Relaxed structures: R-3m KLaO2(0001) on P-3m1 MgBr2(0001)

2 cells of KLaO2(0001) on 2 of MgBr2(0001), with [11-20] along [11-20]; the film is strained by +3.2% and +3.2% in the plane and −2.3% along its normal. The learned potential PET-MAD placed the film on the substrate, for up to three pairs of terminations. DFT then relaxed up to 6 Å on each side of the interface, with the rest of the substrate held and the rest of the film rigid, and the same atoms of each slab alone.

The interface (12 Br, 6 K, 6 La, 6 Mg and 12 O atoms), relaxed in r2SCAN+rVV10:
42
Lattice="3.8236 0 0 0 6.6227 0 0 0 50.4" pbc="T T F"
Br 1.914 1.105 7.332
Br 0.002 4.416 7.332
Mg 0 0.002 8.835
Mg 1.912 3.314 8.835
Br 0.003 2.209 10.33
Br 1.914 5.52 10.33
Br 1.912 1.104 13.59
Br 0 4.415 13.59
Mg 0 0 15.087
Mg 1.912 3.311 15.087
Br 0 2.208 16.585
Br 1.912 5.519 16.585
Br 1.913 1.076 19.798
Br 0.001 4.39 19.806
Mg 1.913 3.278 21.311
Mg 0.002 6.603 21.296
Br 0.002 2.176 22.81
Br 1.913 5.496 22.805
K 0.002 4.352 25.628
O 1.914 5.464 27.076
O 0.001 2.397 27.302
La 0 0.129 28.207
La 1.913 3.4 28.436
O 1.914 1.124 29.422
O 0.001 4.583 29.506
K 0.001 2.312 31.324
K 1.913 5.623 31.324
O 0.001 0.105 33.191
O 1.912 3.416 33.191
La 1.913 1.208 34.336
La 0.001 4.52 34.336
O 0.002 2.313 35.483
O 1.914 5.625 35.483
K 0.001 0.104 37.349
K 1.913 3.416 37.349
O 1.919 1.286 39.239
O 0.004 4.471 39.167
La 1.916 5.639 40.251
La 0 2.293 40.469
O 0.009 0.033 41.372
O 1.919 3.557 41.578
K 0.009 4.69 43.095

The strained slab of R-3m KLaO2(0001) alone (6 K, 6 La and 12 O atoms), relaxed in r2SCAN+rVV10:
24
Lattice="3.8236 0 0 0 6.6227 0 0 0 30.72" pbc="T T F"
K 0.005 4.34 6.636
O 1.917 5.456 8.087
O 0.004 2.396 8.322
La 0.002 0.125 9.227
La 1.915 3.397 9.458
O 1.916 1.119 10.438
O 0.004 4.582 10.523
K 0.001 2.309 12.348
K 1.913 5.62 12.348
O 0.001 0.102 14.215
O 1.913 3.413 14.215
La 1.913 1.205 15.36
La 0.001 4.517 15.36
O 0.002 2.31 16.506
O 1.914 5.622 16.506
K 0.001 0.101 18.372
K 1.913 3.413 18.372
O 0.004 4.468 20.19
O 1.919 1.283 20.263
La 1.916 5.636 21.275
La 0 2.29 21.493
O 0.009 0.029 22.396
O 1.919 3.554 22.601
K 0.009 4.687 24.119
